Relaxed surfaces of MgCu2Sn3S8 (R-3m)

Miller indices refer to the conventional cell with roughly a = 7.4 Å, c = 18.1 Å. A slab's termination, or an adsorbate's site, needn't be the most stable one. Unless it was free, the lattice is the bulk crystal's, which may come from another functional.

A (11-23) slab (8 Cu, 4 Mg, 32 S and 12 Sn atoms), relaxed in r2SCAN+rVV10 with the first 19 atoms held:
56
Lattice="7.3173 0 0 -3.5943 12.2308 0 0 0 26.8896" pbc="T T F"
Cu 5.423 0.577 11.599
S 1.955 2.785 11.81
S 5.62 2.821 11.888
S 0.182 8.854 11.862
S 3.881 8.88 11.918
Sn -1.668 7.19 12.66
S 0.1 5.499 13.402
S -1.64 11.559 13.432
S 3.799 5.526 13.458
S 2.026 11.595 13.51
Cu 2.151 1.572 13.721
Sn 5.649 3.849 14.228
Sn 0.193 9.964 14.228
Mg 3.852 9.964 14.228
Cu 1.829 6.125 14.735
S -1.64 8.333 14.946
S 0.182 2.172 14.998
S 2.026 8.37 15.024
S 3.881 2.198 15.054
S 5.517 0.317 6.981
S 1.852 0.367 7.276
Sn 1.895 5.028 7.842
Mg 0.215 11.092 8.038
Cu 5.618 2.228 8.071
Sn 3.605 11.21 8.139
S 2.01 9.334 8.449
S 3.748 3.303 8.712
S -1.794 9.525 8.733
S 0.149 3.301 8.757
Sn 1.93 1.617 9.46
Cu 4.417 7.798 9.552
S 1.97 6.035 10.225
S 0.12 12.191 10.294
S 0.07 0.017 10.432
S 5.536 6.051 10.354
Cu 2.113 8.385 10.524
Mg 0.144 4.409 11.056
Sn 3.759 4.389 11.108
Sn -1.639 10.561 11.082
Sn 5.676 0.561 15.812
S 5.698 4.846 16.621
S 0.231 11.081 16.601
S 3.806 11.061 16.573
S 2.04 4.885 16.652
Cu -1.122 7.035 16.705
Mg 3.801 3.138 17.331
Sn 2.061 9.327 17.291
Cu -1.654 12.096 17.259
Sn 0.184 3.164 17.59
S 5.625 1.593 18.107
S 2.045 1.759 18.346
S 0.22 7.879 18.309
S 3.845 7.967 18.37
Sn 2.083 6.333 18.602
S -0.149 4.439 19.764
S 1.766 4.82 20.432

A (10-11) slab (8 Cu, 4 Mg, 32 S and 12 Sn atoms), relaxed in r2SCAN+rVV10:
56
Lattice="7.3173 0 0 -0.1287 12.7473 0 0 0 26.3559" pbc="T T F"
Sn 5.393 7.395 7.039
S 3.554 0.023 8.577
S 1.749 3.069 8.571
Cu 1.688 5.232 8.639
S 7.155 12.725 8.597
S 5.424 3.223 8.727
S 3.589 6.376 8.684
S 7.131 6.399 8.692
S 5.361 9.421 8.677
Cu 5.262 11.628 8.72
S 1.742 9.523 8.762
Mg 3.567 2.094 10.036
Sn 7.287 2.1 10.014
Sn 1.695 11.71 10.043
Sn 5.402 5.232 10.219
Sn 3.504 8.51 10.234
Mg 7.221 8.496 10.183
S 1.768 1.042 11.563
S 5.431 1.094 11.594
S 5.373 7.408 11.597
S -0.08 10.594 11.638
S 3.603 4.157 11.657
S 7.25 4.209 11.696
S 1.697 7.476 11.691
S 3.526 10.631 11.703
Cu 1.859 5.351 12.495
Cu 5.481 11.761 12.52
Sn 5.403 3.078 13.155
Sn 1.657 9.594 13.201
Cu 1.579 0.911 13.836
Cu 5.201 7.321 13.861
S 3.534 2.041 14.653
S 7.14 2.078 14.718
S 5.363 5.196 14.665
S 3.457 8.515 14.699
S 7.127 8.463 14.66
S 1.687 5.264 14.759
S 1.629 11.578 14.762
S 5.292 11.63 14.793
Sn 3.556 4.163 16.122
Sn 1.658 7.44 16.137
Mg 7.156 4.176 16.173
Sn 5.365 0.962 16.313
Mg 3.493 10.578 16.319
Sn 7.09 10.572 16.342
Cu 1.798 1.044 17.636
S 5.318 3.149 17.594
S 1.636 9.45 17.629
S 1.699 3.251 17.679
S 3.471 6.296 17.672
S 7.246 6.273 17.664
Cu 5.372 7.44 17.717
S 5.311 9.603 17.785
S 3.506 12.649 17.779
S 7.093 12.694 17.759
Sn 1.667 5.277 19.316

A (0001) slab (8 Cu, 4 Mg, 32 S and 12 Sn atoms), relaxed in r2SCAN+rVV10:
56
Lattice="7.3814 0 0 0 12.7849 0 0 0 26.2164" pbc="T T F"
Mg 0 12.776 7.6
S 0 4.218 8.633
S 3.691 4.373 8.588
S 1.914 7.437 8.588
S 5.467 7.437 8.588
S 1.822 1.038 8.689
S 5.559 1.038 8.689
S 0 10.667 8.683
S 3.691 10.696 8.678
Cu 3.691 2.214 8.804
Cu 0 8.448 8.872
Sn 1.862 5.367 10.026
Sn 5.519 5.367 10.026
Sn 3.691 8.467 10.04
Sn 0 2.215 10.203
Sn 1.881 11.672 10.213
Sn 5.5 11.672 10.213
S 0 6.315 11.546
S 0 0.007 11.637
S 1.804 3.269 11.602
S 5.577 3.269 11.602
S 3.691 6.39 11.617
S 1.919 9.583 11.609
S 5.462 9.583 11.609
S 3.691 12.724 11.656
Cu 3.691 2.147 12.163
Cu 0 8.501 12.17
Mg 0 4.323 13.076
Mg 3.691 10.592 13.14
Cu 3.691 6.415 14.046
Cu 0 12.769 14.053
S 3.691 2.124 14.58
S 0 2.192 14.56
S 1.771 5.332 14.607
S 5.61 5.332 14.607
S 0 8.526 14.6
S 1.886 11.646 14.614
S 5.495 11.646 14.614
S 3.691 8.6 14.67
Sn 1.809 3.244 16.003
Sn 5.572 3.244 16.003
Sn 3.691 12.701 16.013
Sn 0 6.449 16.176
Sn 1.829 9.549 16.191
Sn 5.553 9.549 16.191
Cu 3.691 6.467 17.344
Cu 0 12.702 17.413
S 1.869 1.093 17.527
S 5.513 1.093 17.527
S 0 4.22 17.538
S 3.691 4.248 17.534
S 1.777 7.479 17.629
S 5.605 7.479 17.629
S 0 10.542 17.629
S 3.691 10.697 17.583
Mg 3.691 2.14 18.616

A (10-11) slab (4 Cu, 2 Mg, 16 S and 6 Sn atoms), relaxed in r2SCAN+rVV10 with the first 11 atoms held:
28
Lattice="7.3173 0 0 -3.5943 6.3737 0 0 0 25.6772" pbc="T T F"
S 5.549 1.033 11.596
S 1.897 1.103 11.646
S 3.694 4.18 11.646
S 0.076 4.23 11.682
Cu -1.894 5.38 12.499
Sn 1.926 3.149 13.178
Cu 5.746 0.918 13.857
S 0.158 2.119 14.71
S 3.776 2.069 14.674
S 1.955 5.195 14.71
S -1.697 5.266 14.759
Sn 5.499 1.062 7.035
Cu -1.692 5.263 8.503
S 7.311 0.004 8.627
S 3.779 0.032 8.663
S 5.551 3.066 8.663
S 1.865 3.185 8.741
Mg 3.703 2.111 10.144
Sn 0.084 2.121 10.177
Sn 1.917 5.259 10.177
Sn 1.94 1 16.269
Mg 0.106 4.212 16.27
Sn 3.805 4.193 16.269
Cu 5.52 1.05 17.469
S 1.962 3.128 17.618
S -3.509 6.324 17.701
S -1.739 3.202 17.753
S 0.079 6.315 17.753

A (12-35) slab (12 Cu, 6 Mg, 48 S and 18 Sn atoms), relaxed in r2SCAN+rVV10 with the first 31 atoms held:
84
Lattice="7.3173 0 0 -3.5943 19.1711 0 0 0 25.8485" pbc="T T F"
Sn -1.668 15.955 10.685
S 1.955 4.52 11.161
S 5.62 4.543 11.244
S 0.182 14.175 11.171
S 3.881 14.192 11.231
Cu 1.829 18.118 11.558
Mg 0.129 2.817 11.686
Sn 3.787 2.817 11.686
Sn -1.668 12.403 11.686
Cu 2.151 6.687 11.814
S 1.955 1.091 12.127
S 0.1 10.614 12.141
S 5.62 1.114 12.21
S 3.799 10.63 12.2
Sn 5.649 8.85 12.686
S 0.182 7.07 13.172
S 3.881 7.086 13.231
S -1.64 16.586 13.162
S 2.026 16.61 13.245
Cu 1.829 11.013 13.559
Sn 5.649 5.298 13.687
Sn 0.193 14.883 13.687
Mg 3.852 14.883 13.687
Cu -1.443 18.753 13.814
S 0.1 3.509 14.142
S -1.64 13.157 14.128
S 3.799 3.525 14.201
S 2.026 13.18 14.211
Sn 5.649 1.745 14.687
S -1.64 9.481 15.163
S -3.413 19.136 15.173
S 2.175 8.917 6.421
S 1.922 18.596 6.971
S 4.085 9.189 7.156
S -1.736 18.601 7.274
Mg 0.213 16.961 7.774
S 0.121 5.453 7.933
S 2.021 15.19 7.935
Sn 3.606 17.076 7.898
S 3.749 5.548 8.016
Sn 1.878 7.107 7.957
S -1.809 15.32 8.206
Cu 5.644 1.172 8.299
Cu 4.276 13.501 8.656
Sn 1.91 3.934 8.768
S 1.982 11.664 8.969
S 3.765 2.09 9.134
S 0.184 2.082 9.175
S -1.718 11.727 9.208
Sn 3.734 10.044 9.539
Sn 1.95 0.274 9.634
Cu 5.113 6.129 9.724
Mg 0.214 10.125 9.722
Cu 2.075 13.826 9.828
S 1.9 8.224 10.124
S 5.609 8.288 10.149
S 0.12 17.693 10.179
S 3.79 17.762 10.324
S 2.066 9.465 15.137
S 3.863 0.001 15.198
Cu 1.853 3.772 15.619
Sn 0.221 7.792 15.71
Cu -1.129 11.618 15.71
Mg 3.857 7.762 15.817
Sn 2.018 17.383 15.774
S 5.761 6.033 16.159
S 0.212 15.576 16.248
S 3.769 15.576 16.225
S 2.01 6.043 16.256
Sn 2.07 13.636 16.625
Cu -0.423 4.193 16.712
Cu -1.676 16.502 17.066
S 5.736 2.373 17.19
S 0.267 12.07 17.399
S 1.926 2.513 17.53
Sn 2.084 10.285 17.466
S 3.781 12.105 17.461
Sn 0.323 0.614 17.575
Mg 3.726 0.709 17.603
S 2.075 18.262 18.146
S 0.246 8.594 18.15
S 3.745 8.609 18.26
S -1.562 18.247 18.416
Sn 2.018 6.784 18.78

A (12-35) slab (12 Cu, 6 Mg, 48 S and 18 Sn atoms), relaxed in r2SCAN+rVV10 with the first 32 atoms held:
84
Lattice="7.3173 0 0 -3.5943 19.1711 0 0 0 26.3342" pbc="T T F"
S 1.955 4.52 11.161
S 5.62 4.543 11.244
S 0.182 14.175 11.171
S 3.881 14.192 11.231
Cu 1.829 18.118 11.558
Mg 0.129 2.817 11.686
Sn 3.787 2.817 11.686
Sn -1.668 12.403 11.686
Cu 2.151 6.687 11.814
S 1.955 1.091 12.127
S 0.1 10.614 12.141
S 5.62 1.114 12.21
S 3.799 10.63 12.2
Sn 5.649 8.85 12.686
S 0.182 7.07 13.172
S 3.881 7.086 13.231
S -1.64 16.586 13.162
S 2.026 16.61 13.245
Cu 1.829 11.013 13.559
Sn 5.649 5.298 13.687
Sn 0.193 14.883 13.687
Mg 3.852 14.883 13.687
Cu -1.443 18.753 13.814
S 0.1 3.509 14.142
S -1.64 13.157 14.128
S 3.799 3.525 14.201
S 2.026 13.18 14.211
Sn 5.649 1.745 14.687
S -1.64 9.481 15.163
S 2.026 9.505 15.246
S -3.413 19.136 15.173
S 0.286 19.153 15.232
S 0.745 9.122 6.953
S 1.878 18.606 6.989
S -1.803 18.566 7.278
Mg 0.128 16.983 7.752
S 3.517 5.709 7.949
S 1.878 15.221 7.93
Sn 3.53 17.052 7.92
Sn 1.547 7.254 8.031
S -0.087 5.462 8.139
S -1.927 15.244 8.207
Cu 5.599 1.187 8.312
Cu 4.183 13.339 8.629
Sn 1.822 3.992 8.77
S 2.266 11.762 8.854
S 3.722 2.136 9.117
S 0.153 2.073 9.177
S -1.663 11.674 9.221
Mg 0.291 10.081 9.273
Sn 1.925 0.29 9.628
Cu 5.163 6.083 9.556
Sn 3.75 10.039 9.772
Cu 2.052 13.93 9.829
S 5.573 8.264 10.082
S 0.103 17.704 10.167
S 1.891 8.278 10.251
S 3.776 17.75 10.333
Sn -1.666 15.957 10.663
Cu 1.827 3.688 15.632
Sn 0.192 7.736 15.737
Mg 3.871 7.809 15.675
Cu -1.064 11.596 15.651
Sn 2.043 17.394 15.781
S 2.036 6.015 16.101
S 5.635 6.05 16.152
S 3.768 15.561 16.22
S 0.215 15.559 16.269
Sn 2.024 13.647 16.636
Cu -1.686 16.473 17.078
S 5.593 2.421 17.174
S 0.226 12.02 17.413
S 1.925 2.474 17.538
Sn 0.362 0.613 17.584
Mg 3.752 0.73 17.629
Sn 2.104 10.308 17.555
S 3.722 12.173 17.59
Cu 4.854 4.486 17.657
S 3.95 8.705 18.183
S 2.131 18.287 18.16
S 0.471 8.346 18.32
Sn 2.476 6.769 18.419
S -1.526 18.22 18.409
S 3.609 5 19.418

A (01-12) slab (4 Cu, 2 Mg, 16 S and 6 Sn atoms), relaxed in r2SCAN+rVV10 with the first 14 atoms held:
28
Lattice="7.3173 0 0 0 7.3814 0 0 0 23.3336" pbc="T T F"
Cu 5.746 0 9.504
S 3.776 0 10.915
Sn 1.926 1.845 10.93
S 0.076 3.691 10.945
S 3.694 3.691 10.883
Sn 1.926 5.536 10.93
S 0.158 0 10.977
Cu 5.423 3.691 12.356
Mg 0.129 0 13.529
Sn 3.787 0 13.529
S 1.955 1.781 13.485
S 1.955 5.6 13.485
S 5.62 1.781 13.572
S 5.62 5.6 13.572
Cu 1.482 0 8.027
S 5.532 1.865 8.067
S 5.532 5.516 8.067
S 1.84 2.065 8.313
S 1.84 5.316 8.313
Mg 3.873 3.691 8.384
Sn 7.08 3.691 8.474
Cu 2.185 3.691 14.818
Sn 5.646 1.905 16.014
Sn 5.646 5.476 16.014
S 3.828 0 16.116
S 7.27 0 16.328
S 0.097 3.691 16.278
S 3.879 3.691 16.416

A (02-21) slab (8 Cu, 4 Mg, 32 S and 12 Sn atoms), relaxed in r2SCAN+rVV10 with the first 19 atoms held:
56
Lattice="7.3814 0 0 -3.6907 12.0858 0 0 0 26.8598" pbc="T T F"
Cu 0 4.157 11.443
S 3.691 6.603 11.806
S 1.909 0.54 11.915
S 5.472 0.54 11.915
S 0 6.542 11.87
Mg 0 10.959 12.661
S -1.781 9.291 13.408
S 1.781 9.291 13.408
S 0 3.229 13.516
S 3.691 3.29 13.452
Cu 3.691 5.674 13.879
Sn 1.845 1.613 14.234
Sn 5.536 1.613 14.234
Sn 0 7.656 14.234
Cu 3.691 9.637 14.589
S 3.691 12.022 15.016
S 0 12.082 14.952
S -1.781 6.02 15.061
S 1.781 6.02 15.061
S 0 4.376 6.975
S 3.691 4.256 7.104
Sn 3.691 8.916 7.869
Sn 1.746 2.945 8.08
Sn 5.636 2.945 8.08
Cu 0 6.261 8.122
S 0 1.128 8.466
S 3.691 1.257 8.562
S -1.917 7.207 8.745
S 1.917 7.207 8.745
Cu 0 11.357 9.141
Mg 3.691 5.553 9.425
S 1.926 3.901 10.33
S 5.456 3.901 10.33
S 3.691 9.911 10.271
S 0 9.726 10.418
Cu 0 0.365 10.627
Sn -1.886 8.189 11.138
Sn 1.886 8.189 11.138
Sn 3.691 2.199 11.166
Mg 0 4.419 15.907
S 1.695 2.656 16.536
S 5.686 2.656 16.536
S 3.691 8.709 16.599
S 0 8.766 16.662
Cu 3.691 3.4 17.032
Cu 0 11.127 17.075
Sn 0 0.775 17.382
Sn -1.933 7.04 17.476
Sn 1.933 7.04 17.476
S 3.691 5.322 18.054
S 0 5.616 18.225
S -1.859 11.637 18.398
S 1.859 11.637 18.398
Mg 3.691 10.014 18.74
S 2.634 8.017 19.827
S 4.747 8.017 19.827

A (13-44) slab (14 Cu, 7 Mg, 56 S and 21 Sn atoms), relaxed in r2SCAN+rVV10 with the first 34 atoms held:
98
Lattice="10.3936 0 0 0.1812 16.3897 0 0 0 25.8532" pbc="T T F"
S 2.568 0.039 11.288
S 7.735 0.077 11.27
Sn 10.348 0.058 11.279
S 7.793 8.199 11.306
S 2.691 8.307 11.252
Mg 5.242 8.253 11.279
S 10.414 2.496 12.045
Cu 1.197 6.779 12.022
S 5.222 10.686 12.047
Sn 2.576 2.522 12.103
Sn 2.666 10.717 12.103
S 5.131 2.549 12.161
S 10.505 10.748 12.159
Cu 4.136 14.655 12.183
S 2.584 5.005 12.917
Sn 5.197 4.986 12.927
S 7.81 4.968 12.936
S 7.933 13.235 12.899
Mg 10.484 13.181 12.927
S 2.641 13.127 12.954
S 5.263 7.424 13.692
Cu 6.439 11.708 13.67
S 10.464 15.614 13.695
Cu 9.197 3.194 13.831
Sn 7.818 7.451 13.75
S 10.373 7.477 13.809
Sn 7.908 15.646 13.75
S 5.353 15.677 13.806
S 2.601 1.774 14.547
Mg 5.152 1.72 14.574
S 7.702 1.666 14.602
S 2.658 9.896 14.584
S 7.826 9.934 14.565
Sn 10.439 9.915 14.574
S 8.992 5.858 6.878
Sn 7.905 12.115 7.102
S 5.377 12.38 7.225
S 2.809 14.965 7.699
S 2.694 6.698 7.808
S 7.856 14.614 7.919
S 7.593 6.867 8.027
Cu 9.507 15.911 8.024
Mg 5.266 14.819 8.067
Sn 0.303 6.81 8.252
S 5.21 0.91 8.546
S 0.162 9.21 8.58
S 0.202 0.994 8.807
S 5.158 9.133 8.773
Sn 2.832 0.717 8.889
Sn 2.7 9.026 8.916
Cu 1.842 13.627 9.159
Cu 3.472 5.192 9.277
S 7.802 3.388 9.439
S 2.436 3.26 9.593
Sn 5.294 11.53 9.591
S 2.679 11.574 9.601
Mg 10.22 3.301 9.723
S 7.913 11.472 9.66
Sn 7.711 5.675 10.294
Cu 6.341 1.846 10.352
S 10.362 5.752 10.408
S 5.343 13.962 10.425
Sn 7.875 13.962 10.444
S 5.174 5.845 10.54
Cu 9.341 9.687 10.51
S 10.489 14.031 10.5
S 5.163 4.12 15.347
S 10.417 4.254 15.346
S 10.465 12.344 15.296
Cu 1.072 0.262 15.389
Sn 2.594 4.202 15.424
Cu 4.066 8.189 15.474
S 5.244 12.378 15.525
Sn 2.645 12.517 15.516
Sn 5.211 14.87 16.132
S 7.874 6.721 16.22
S 7.857 14.792 16.242
S 2.729 14.939 16.231
S 2.579 6.586 16.293
Mg 10.419 6.607 16.324
Cu 6.924 4.733 16.585
Cu 8.766 12.814 16.615
Sn 7.788 1.004 16.959
S 10.192 9.023 17.038
Sn 7.565 9.213 16.958
S 5.322 0.733 17.206
S 10.27 0.851 17.307
S 5.199 8.882 17.363
Sn 10.315 3.368 17.634
S 2.493 3.279 17.815
Cu 1.135 10.43 17.822
Mg 4.842 11.229 17.763
S 7.81 3.277 18.007
S 2.573 11.953 17.977
S 8.074 11.445 18.195
S 10.417 5.585 18.746
Sn 2.592 5.718 18.773
S 6.464 12.313 19.146

A (10-14) slab (6 Cu, 3 Mg, 24 S and 9 Sn atoms), relaxed in r2SCAN+rVV10 with the first 14 atoms held:
42
Lattice="7.3814 0 0 0 10.3936 0 0 0 23.7053" pbc="T T F"
S 0 7.662 10.818
S 0 2.37 10.94
S 3.691 2.403 10.858
Sn 3.691 5.016 10.879
S 3.691 7.629 10.9
Mg 0 10.212 10.879
Cu 0 6.167 12.529
Sn 1.845 2.395 12.708
Sn 5.536 2.395 12.708
S 1.909 4.95 12.711
S 5.472 4.95 12.711
S 1.781 10.233 12.706
S 5.6 10.233 12.706
Cu 3.691 9.015 12.887
Sn 7.326 0.034 7.125
S 4.475 2.507 7.184
S 6.563 2.704 7.29
S 3.705 7.415 7.251
S 7.377 7.561 7.26
Mg 3.822 4.896 7.503
Cu 3.745 1.117 8.875
S 1.883 4.981 9.026
Sn 1.831 7.646 8.964
Sn 5.553 7.668 8.993
S 5.598 10.171 9.038
S 1.816 10.262 8.954
Cu 7.332 3.778 9.176
S 5.547 5.14 9.202
S 0.07 7.576 14.345
S 3.572 7.43 14.43
S 3.704 2.329 14.527
S 7.351 2.443 14.584
Sn 0.031 10.218 14.597
Mg 3.678 4.869 14.697
Cu 3.686 0.369 15.618
Cu 7.339 4.308 15.845
Sn 5.526 7.49 15.875
Sn 1.801 7.437 16.249
S 5.574 9.885 16.445
S 1.765 10.074 16.428
S 1.917 4.966 16.517
S 5.453 5.213 16.596

A (12-32) slab (10 Cu, 5 Mg, 40 S and 15 Sn atoms), relaxed in r2SCAN+rVV10 with the first 22 atoms held:
70
Lattice="10.3936 0 0 -5.0609 11.579 0 0 0 26.0403" pbc="T T F"
Cu 1.197 3.08 11.184
S 2.584 1.196 11.818
Sn 5.197 1.176 11.824
S 7.81 1.156 11.831
S 5.222 6.943 11.765
Sn 2.666 6.966 11.824
S 0.111 6.989 11.884
Cu 4.136 10.852 12.464
S 5.263 3.48 12.929
Sn 7.818 3.498 12.99
S 2.641 9.23 13.01
S -2.46 9.345 12.971
Mg 0.091 9.288 12.99
S -0.02 3.516 13.052
Cu 6.439 7.724 13.516
S 5.131 0.008 14.097
S 7.826 5.84 14.15
Sn 2.576 0.031 14.156
S 0.02 0.054 14.216
Sn 0.045 5.82 14.156
S 2.658 5.8 14.163
Cu 4.045 3.917 14.796
S 2.579 3.655 7.07
Sn 0.011 3.793 7.063
S 8.025 0.211 8.104
S 0.181 6.114 8.125
S 5.096 5.975 8.22
Cu 3.325 1.979 8.346
S -2.602 11.525 8.26
Sn 2.601 5.702 8.462
Mg 0.076 0.248 8.643
S -0.037 2.558 9.373
S -2.519 8.097 9.393
Cu 1.93 10.268 9.351
S 5.249 2.358 9.516
S 2.787 8.2 9.469
Sn 7.847 2.192 9.557
Sn 5.415 8.032 9.613
Cu -1.108 6.284 10.068
Sn -2.435 10.394 10.484
S 7.806 4.58 10.59
Mg 5.283 4.657 10.574
S 5.362 10.38 10.61
S 2.72 4.685 10.709
S 0.146 10.476 10.706
S 2.566 2.318 15.301
S 0.113 8.107 15.259
Sn 2.684 8.114 15.318
Mg -0.066 2.317 15.388
S 7.783 2.445 15.382
S 5.213 8.156 15.36
Cu 6.345 0.744 15.885
S -0.104 4.633 16.413
Sn 7.615 4.876 16.43
S 2.704 10.468 16.43
S -2.589 10.483 16.517
Sn 5.269 10.456 16.559
S 5.221 4.584 16.747
Cu -1.416 8.615 16.936
Sn 2.551 1.493 17.633
Mg 5.234 6.968 17.568
S 0.064 1.136 17.672
Cu 1.696 4.868 17.726
S 2.599 6.972 17.657
S 5.093 0.506 17.796
S -2.635 6.926 17.808
S -0.125 10.112 18.289
Sn 2.534 9.309 18.742
S 5.107 9.237 18.776
S 2.773 3.453 18.969

A (13-41) slab (12 Cu, 6 Mg, 48 S and 18 Sn atoms), relaxed in r2SCAN+rVV10 with the first 31 atoms held:
84
Lattice="12.6367 0 0 -2.0068 12.5891 0 0 0 25.7826" pbc="T T F"
Cu 12.45 1.146 10.928
Sn 4.237 1.795 11.127
Cu 8.661 2.444 11.326
S 5.386 9.572 11.515
S 6.38 3.225 11.566
S 0.041 3.307 11.591
S -0.933 9.535 11.637
Mg 2.156 4.672 12.009
Sn 1.152 10.966 12.009
Sn 7.471 10.966 12.009
S 4.271 6.036 12.428
S 3.237 12.397 12.381
S 10.568 6.118 12.453
S 9.556 12.36 12.503
Cu 8.288 6.899 12.692
Sn 0.075 7.548 12.891
Cu 4.498 8.197 13.09
S 3.23 2.737 13.279
S 2.217 8.978 13.33
S 9.548 2.699 13.401
S 8.515 9.06 13.355
Sn 5.315 4.131 13.773
Sn 11.633 4.131 13.773
Mg 10.63 10.425 13.773
S 1.082 5.562 14.145
S 0.108 11.79 14.192
S 6.406 11.872 14.217
S 7.4 5.524 14.268
Cu 6.132 0.064 14.457
Sn 10.555 0.713 14.656
Cu 2.342 1.362 14.855
S 8.59 1.235 7.103
Sn 10.696 2.649 7.501
S -0.672 10.327 7.681
S 6.518 4.368 8.025
S 5.613 10.525 7.989
Cu 6.791 2.165 8.063
Sn 0.934 11.754 8.647
S 10.675 6.944 8.679
Sn 7.497 12.101 8.651
S 11.704 0.681 8.757
S 5.097 0.772 8.831
Mg 8.537 5.563 8.777
S 4.4 7.154 8.772
Cu -1.348 9.085 9.413
Sn 6.294 8.648 9.479
S 9.7 3.65 9.719
Cu 2.571 7.881 9.741
S 8.525 10.005 9.772
S 3.239 3.724 9.862
S 2.295 10.078 9.902
Sn 5.294 5.15 10.066
Mg 4.323 11.523 10.133
Sn 11.512 5.304 10.295
S 7.386 6.663 10.619
S 2.052 0.345 10.699
S 8.383 0.292 10.711
S 1.087 6.577 10.737
S 0.026 2.128 15.08
S 6.369 2.229 15.075
S -0.887 8.529 15.057
S 5.436 8.489 15.17
Sn 1.366 9.857 15.504
Mg 8.507 3.597 15.642
Sn 7.516 9.983 15.702
S 9.573 11.368 15.913
S 10.658 4.944 15.996
S 4.405 5.191 16.01
Cu 10.29 7.152 16.035
Cu 2.298 6.009 16.085
S 2.962 11.586 16.177
Sn 6.59 6.528 16.312
S 9.506 1.601 16.803
S 2.86 2.293 16.934
S 8.48 7.981 16.991
S 2.276 8.103 17.005
Mg 4.251 9.712 16.972
Sn 5.412 2.951 17.239
S 1.834 4.026 17.317
Sn 11.826 3.032 17.4
Cu 7.813 0.367 17.679
S 7.254 4.606 17.782
S 6.307 10.781 17.753
S 6.184 1.29 18.779

A (10-14) slab (6 Cu, 3 Mg, 24 S and 9 Sn atoms), relaxed in r2SCAN+rVV10:
42
Lattice="7.3814 0 0 0 10.3936 0 0 0 25.3004" pbc="T T F"
S 5.113 4.716 6.803
S 5.917 0.243 6.992
Sn 5.423 2.606 7.742
Cu 4.455 9.357 7.927
Mg 3.751 4.952 8.867
S 7.36 7.9 8.943
S 3.393 2.451 8.96
S 3.676 7.635 8.955
S 0.103 2.578 9.066
Sn 7.241 0.109 9.188
S 1.905 5.18 10.726
Cu 3.656 1.224 10.816
S 5.454 5.127 10.787
Sn 1.787 7.725 10.755
Sn 5.539 7.661 10.776
S 1.79 10.277 10.811
S 5.483 10.259 10.903
Cu 7.377 3.923 10.976
S 3.657 7.703 12.587
S 7.362 7.735 12.563
S 3.657 2.509 12.713
S 7.362 2.478 12.738
Sn 3.646 5.106 12.65
Mg 7.37 10.303 12.65
Cu 7.377 6.289 14.324
S 5.483 10.347 14.397
Sn 1.787 2.487 14.545
Sn 5.539 2.552 14.524
S 5.454 5.086 14.513
Cu 3.656 8.988 14.484
S 1.79 10.329 14.489
S 1.905 5.032 14.575
Sn 7.241 10.103 16.113
S 0.103 7.634 16.234
S 3.676 2.578 16.345
S 3.393 7.762 16.34
S 7.36 2.313 16.357
Mg 3.751 5.26 16.433
Cu 4.455 0.855 17.373
Sn 5.423 7.606 17.559
S 5.917 9.969 18.309
S 5.113 5.497 18.497

A (11-26) slab (10 Cu, 5 Mg, 40 S and 15 Sn atoms), relaxed in r2SCAN+rVV10 with the first 22 atoms held:
70
Lattice="10.3936 0 0 5.1515 11.6608 0 0 0 25.979" pbc="T T F"
Cu 14.529 11.204 11.1
Sn 2.757 1.239 11.849
S 5.312 1.18 11.827
Mg 5.333 7.07 11.849
S 7.883 7.089 11.792
S 10.595 1.299 11.872
S 13.175 7.051 11.907
Cu 6.53 2.935 12.598
Sn 2.757 4.744 13.007
S 10.595 4.682 12.989
S 5.312 4.805 13.025
S 7.916 10.567 13.027
Sn 10.529 10.574 13.007
S 13.143 10.581 12.987
Cu 9.378 6.552 13.416
S 2.732 2.437 14.107
S 5.312 8.188 14.142
S 8.024 2.399 14.222
Mg 10.575 2.418 14.165
Sn 13.151 8.248 14.165
S 10.595 8.308 14.187
Cu 6.53 9.944 14.914
S 5.108 10.302 7.102
S 8.206 4.601 7.302
S 2.753 5.49 7.463
Mg 10.761 4.665 7.584
S 13.002 7.498 8.135
S 5.349 2.34 8.18
Cu 0.864 0.153 8.418
S 10.504 2.312 8.397
S 7.85 8.214 8.369
Sn 5.096 8.357 8.465
Sn 7.766 2.411 8.616
Cu 4.189 4.22 8.856
S 7.89 0.078 9.362
Sn 7.939 5.942 9.436
Mg 5.43 0.228 9.51
S 5.433 5.975 9.526
S 2.784 0.004 9.59
S 10.462 5.87 9.683
Cu 11.821 7.638 10.161
Sn 7.949 9.343 10.63
Sn 10.531 3.525 10.673
S 2.769 3.569 10.692
S 10.531 9.493 10.65
S 7.928 3.632 10.81
S 5.32 9.334 10.762
S 0.145 0.145 15.236
S 7.994 5.886 15.209
Sn 7.976 0.065 15.32
S 5.457 0.021 15.407
S 2.72 5.945 15.395
Sn 5.357 5.885 15.372
Cu 4.23 1.951 15.803
Sn 7.871 3.442 16.412
Mg 10.63 9.315 16.452
S 13.191 9.437 16.494
S 8.109 9.693 16.495
S 10.39 3.637 16.667
S 5.418 3.693 16.703
Cu 11.277 5.698 16.654
Sn 8.015 7.374 17.162
Sn 10.709 1.166 17.468
Cu 4.767 9.161 17.569
S 8.098 1.245 17.666
S 2.761 1.505 17.713
S 5.652 7.119 17.733
S 10.308 7.264 17.93
S 5.493 10.81 18.917
Sn 8.057 10.913 18.866
